Relaxed crystal structures

TiMoC2 (I41/amd), relaxed in r2SCAN:
{"group": "I4_1/amd", "origin": 1, "cell": {"a": 4.332, "c": 8.655}, "sites": [["Ti", "4a", 0, 0, 0], ["Mo", "4b", 0, 0, 0.5], ["C", "8e", 0, 0, 0.2462]]}

Ti2MoC3 (Immm), relaxed in r2SCAN:
{"group": "Immm", "cell": {"a": 3.058, "b": 9.21, "c": 4.312}, "sites": [["Mo", "2a", 0, 0, 0], ["Ti", "4g", 0, 0.3314, 0], ["C", "2c", 0.5, 0.5, 0], ["C", "4h", 0, 0.3309, 0.5]]}

TiMoC2 (P21/c), relaxed in r2SCAN:
{"group": "P2_1/c", "cell": {"a": 5.303, "b": 6.129, "c": 5.303, "beta": 109.38}, "sites": [["Mo", "4e", 0.7566, 0.1252, 0.0093], ["Ti", "4e", 0.2514, 0.1251, 0.4975], ["C", "4e", 0.0046, 0.1251, 0.7459], ["C", "4e", 0.4973, 0.1248, 0.2535]]}

Ti3MoC4 (Pm-3m), relaxed in r2SCAN:
{"group": "Pm-3m", "cell": {"a": 4.325}, "sites": [["Mo", "1a", 0, 0, 0], ["Ti", "3c", 0, 0.5, 0.5], ["C", "1b", 0.5, 0.5, 0.5], ["C", "3d", 0.5, 0, 0]]}

TiMoC2 (C2/m), relaxed in r2SCAN:
{"group": "C2/m", "cell": {"a": 10.21, "b": 3.058, "c": 5.314, "beta": 100.22}, "sites": [["Mo", "4i", 0.1207, 0, 0.8549], ["Ti", "4i", 0.3724, 0, 0.6329], ["C", "2c", 0, 0, 0.5], ["C", "2b", 0, 0.5, 0], ["C", "4i", 0.2501, 0, 0.2514]]}

Mo2C (Pbcn), relaxed in LDA:
{"group": "Pbcn", "cell": {"a": 4.68, "b": 5.977, "c": 5.151}, "sites": [["Mo", "8d", 0.2454, 0.1224, 0.0799], ["C", "4c", 0, 0.3773, 0.25]]}

Mo3C2 (C2/m), relaxed in LDA:
{"group": "C2/m", "cell": {"a": 5.161, "b": 8.916, "c": 5.172, "beta": 109.65}, "sites": [["Mo", "4i", 0.2442, 0, 0.2415], ["Mo", "8j", 0.2457, 0.3333, 0.2466], ["C", "2b", 0, 0.5, 0], ["C", "2c", 0, 0, 0.5], ["C", "4h", 0, 0.3386, 0.5]]}

Mo3C2 (C2/m), relaxed in r2SCAN:
{"group": "C2/m", "cell": {"a": 5.207, "b": 9.004, "c": 5.238, "beta": 109.59}, "sites": [["Mo", "4i", 0.243, 0, 0.2407], ["Mo", "8j", 0.245, 0.3329, 0.2444], ["C", "2b", 0, 0.5, 0], ["C", "2c", 0, 0, 0.5], ["C", "4h", 0, 0.3387, 0.5]]}

Mo4C3 (C2/m), relaxed in LDA:
{"group": "C2/m", "cell": {"a": 9.874, "b": 2.977, "c": 5.194, "beta": 99.29}, "sites": [["Mo", "4i", 0.1175, 0, 0.3475], ["Mo", "4i", 0.3804, 0, 0.1211], ["C", "4i", 0.2397, 0, 0.7435], ["C", "2d", 0, 0.5, 0.5]]}

Mo3C2 (Pnnm), relaxed in r2SCAN:
{"group": "Pnnm", "cell": {"a": 5.228, "b": 14.606, "c": 3.031}, "sites": [["Mo", "4g", 0.0107, 0.2514, 0], ["Mo", "4g", 0.3225, 0.0878, 0], ["Mo", "4g", 0.3381, 0.4129, 0], ["C", "4g", 0.67, 0.173, 0], ["C", "2a", 0, 0, 0], ["C", "2c", 0, 0.5, 0]]}

Mo3C2 (Pmn21), relaxed in r2SCAN:
{"group": "Pmn2_1", "cell": {"a": 2.948, "b": 7.712, "c": 5.131}, "sites": [["Mo", "2a", 0, 0.1865, 0], ["Mo", "2a", 0, 0.8237, 0.0108], ["Mo", "2a", 0, 0.4954, 0.3187], ["C", "2a", 0, -0.0129, 0.6719], ["C", "2a", 0, 0.345, 0.6612]]}

Mo3C2 (Fddd), relaxed in r2SCAN:
{"group": "Fddd", "origin": 2, "cell": {"a": 8.549, "b": 6, "c": 18.027}, "sites": [["Mo", "16f", 0.125, 0.8673, 0.125], ["Mo", "32h", 0.1262, 0.3703, 0.4585], ["C", "16g", 0.125, 0.125, 0.044], ["C", "16g", 0.125, 0.125, 0.3724]]}

Mo3C2 (R-3c), relaxed in r2SCAN:
{"group": "R-3c", "cell": {"a": 5.161, "c": 15.2}, "sites": [["Mo", "18e", 0.3227, 0, 0.25], ["C", "12c", 0, 0, 0.1595]]}
